Relaxed surfaces of AgHg2InTe4 (I-42m)

Miller indices refer to the conventional cell with roughly a = 6.5 Å, c = 13.0 Å. A slab's termination, or an adsorbate's site, needn't be the most stable one. Unless it was free, the lattice is the bulk crystal's, which may come from another functional.

A (001) slab (2 Ag, 4 Hg, 2 In and 8 Te atoms), relaxed in r2SCAN:
16
Lattice="6.5435 0 0 0 6.5435 0 0 0 27.3974" pbc="T T F"
Hg 0 3.272 8.643
Te 4.617 1.473 8.78
Te 1.926 5.07 8.78
Ag 0 0 10.271
In 3.272 3.272 10.54
Te 1.531 1.635 12.038
Te 5.012 4.908 12.038
Hg 3.272 0 13.558
Hg 0 3.272 13.839
Te 4.803 1.636 15.359
Te 1.74 4.907 15.359
In 0 0 16.857
Ag 3.272 3.272 17.126
Te 1.345 1.799 18.617
Te 5.198 4.745 18.617
Hg 3.272 0 18.754

A (001) slab (2 Ag, 4 Hg, 2 In and 8 Te atoms), relaxed in r2SCAN with the first 8 atoms held:
16
Lattice="6.5435 0 0 0 6.5435 0 0 0 25.8094" pbc="T T F"
Hg 3.272 0 10.449
Hg 0 3.272 10.449
Te 4.895 1.649 12.111
Te 1.649 4.895 12.111
In 0 0 13.699
Ag 3.272 3.272 13.699
Te 1.649 1.649 15.287
Te 4.895 4.895 15.287
In 3.272 3.272 6.521
Ag 0 0 8.382
Te 1.828 1.828 8.767
Te 4.716 4.716 8.767
Hg 3.272 0 17.011
Hg 0 3.272 17.011
Te 5.555 0.988 18.634
Te 0.988 5.555 18.634

A (101) slab (6 Ag, 12 Hg, 6 In and 24 Te atoms), relaxed in r2SCAN:
48
Lattice="6.5435 0 0 0 14.5516 0 0 0 31.9337" pbc="T T F"
Te 1.362 5.206 7.723
Te 4.677 12.159 7.794
Ag 6.543 13.901 8.402
Hg 3.257 4.16 9.204
Te 4.793 7.89 9.223
Te 1.936 0.882 9.304
Hg 6.144 10.33 9.322
In 3.271 13.076 10.043
In 0.075 5.919 10.071
Te 5.156 3.622 10.995
Te 1.712 10.896 10.998
Hg 0.176 1.006 11.463
Hg 3.394 8.567 11.55
Te 1.654 6.488 12.336
Te 4.871 13.673 12.33
Ag 3.305 4.315 12.964
Ag 0.025 11.591 13.113
Te 1.596 2.212 13.704
Te 4.927 9.445 13.798
Hg 3.263 0.099 14.522
Hg 6.527 7.209 14.529
Te 4.867 5.004 15.2
Te 1.677 12.337 15.222
In -0.001 2.862 15.955
In 3.271 10.138 15.979
Te 4.949 0.663 16.712
Te 1.596 7.996 16.734
Hg 3.255 5.792 17.404
Hg 6.535 12.901 17.411
Te 1.655 3.555 18.136
Te 4.868 10.788 18.229
Ag 3.296 1.409 18.821
Ag 0.033 8.685 18.97
Te 4.926 6.513 19.597
Te 1.599 13.879 19.604
Hg 0.122 4.433 20.384
Hg 3.448 11.994 20.471
Te 4.984 2.104 20.936
Te 1.884 9.378 20.939
In 3.346 7.081 21.862
In 6.542 14.476 21.89
Hg 2.873 2.67 22.611
Te 5.208 12.118 22.63
Te 1.521 5.11 22.71
Hg 6.528 8.841 22.73
Ag 3.271 13.651 23.531
Te 1.406 0.841 24.14
Te 4.634 7.794 24.21

A (110) slab (3 Ag, 6 Hg, 3 In and 12 Te atoms), relaxed in r2SCAN with the first 8 atoms held:
24
Lattice="7.9775 0 0 -2.6104 7.5384 0 0 0 25.9857" pbc="T T F"
Ag 0 0 11.827
Te 0.037 2.791 11.827
In 2.684 3.769 11.827
Te 2.742 6.59 11.827
Hg 3.989 0 14.14
Hg -1.305 3.769 14.14
Te -1.317 6.617 14.122
Te 3.977 2.848 14.159
Te -0.045 2.854 6.993
Te 2.655 6.647 6.993
In 7.619 0.255 7.834
Ag 2.287 4.052 7.813
Hg -1.224 3.687 9.406
Hg 1.483 7.489 9.406
Te 4.019 2.818 9.542
Te -1.238 6.562 9.595
Te 0.154 2.831 16.408
Te 2.742 6.467 16.408
In 7.968 0.007 16.466
Ag 2.901 3.614 16.662
Hg 3.725 0.394 18.125
Hg 6.214 3.889 18.125
Te -1.344 6.637 18.782
Te 3.894 2.907 19.149

A (102) slab (5 Ag, 10 Hg, 5 In and 20 Te atoms), relaxed in r2SCAN:
40
Lattice="6.5435 0 0 0 18.4445 0 0 0 23.6925" pbc="T T F"
Te 1.565 13.852 6.896
Te 1.695 0.009 6.973
Te 1.509 9.165 7.076
Te 1.678 4.521 7.166
Ag 2.753 11.535 7.705
Hg 2.929 16.041 7.808
Hg 2.92 6.966 7.925
In 2.94 2.196 7.998
Te 4.997 11.566 9.331
Hg 0.316 13.806 9.359
Ag 0.275 18.395 9.362
Hg 0.082 4.561 9.525
In 0.067 9.271 9.461
Te 5.092 16.159 9.559
Te 5.067 2.176 9.735
Te 5.035 6.908 9.693
Hg 3.343 11.581 11.589
Ag 3.231 6.901 11.846
Te 1.706 9.232 11.785
In 3.457 16.123 11.846
Te 1.702 18.365 11.819
Te 1.706 4.57 11.907
Te 1.702 13.881 11.874
Hg 3.343 2.221 12.103
Te 5.035 6.894 13.999
Te 5.067 11.626 13.957
Te 5.092 16.087 14.133
In 0.067 4.531 14.231
Hg 0.082 9.241 14.168
Ag 0.275 13.851 14.33
Hg 0.316 18.441 14.333
Te 4.997 2.236 14.362
In 2.94 11.606 15.694
Hg 2.92 6.835 15.767
Hg 2.929 16.205 15.884
Ag 2.753 2.267 15.988
Te 1.678 9.281 16.527
Te 1.509 4.637 16.617
Te 1.695 13.793 16.719
Te 1.565 18.394 16.796
